Relaxed structures: P63/mmc WS2(0001) on R-3m B6O(0001)

3 cells of WS2(0001) on 1 of B6O(0001), with [01-10] along [11-20]; the film is strained by −2.1% and −2.1% in the plane and +1.6% along its normal. The learned potential PET-MAD placed the film on the substrate, for up to three pairs of terminations. DFT then relaxed up to 6 Å on each side of the interface, with the rest of the substrate held and the rest of the film rigid, and the same atoms of each slab alone.

The strained slab of P63/mmc WS2(0001) alone (24 S and 12 W atoms), relaxed in r2SCAN+rVV10:
36
Lattice="5.3727 0 0 -2.6864 4.6529 0 0 0 35.84" pbc="T T F"
S 0.874 1.547 6.853
S 3.56 3.099 6.853
S 0.875 4.649 6.853
W 2.665 1.548 8.439
W -0.021 3.099 8.439
W 2.665 4.65 8.44
S 0.874 1.548 10.024
S 3.561 3.098 10.024
S 0.874 4.65 10.024
S 4.455 1.547 13.16
S 1.768 3.098 13.16
S -0.918 4.649 13.16
W 2.663 1.548 14.744
W -0.024 3.099 14.744
W 2.663 4.65 14.744
S 4.454 1.548 16.328
S 1.768 3.099 16.328
S -0.918 4.65 16.328
S 2.664 1.546 19.47
S -0.022 3.097 19.47
S 2.664 4.648 19.47
W 4.455 1.545 21.052
W 1.769 3.096 21.052
W -0.917 4.647 21.052
S 2.665 1.545 22.635
S -0.022 3.096 22.635
S 2.665 4.647 22.635
S 4.455 1.54 25.695
S 1.769 3.091 25.695
S -0.917 4.642 25.695
W 2.663 1.539 27.278
W -0.024 3.09 27.278
W 2.663 4.641 27.278
S 4.456 1.54 28.861
S 1.77 3.09 28.861
S -0.917 4.641 28.861
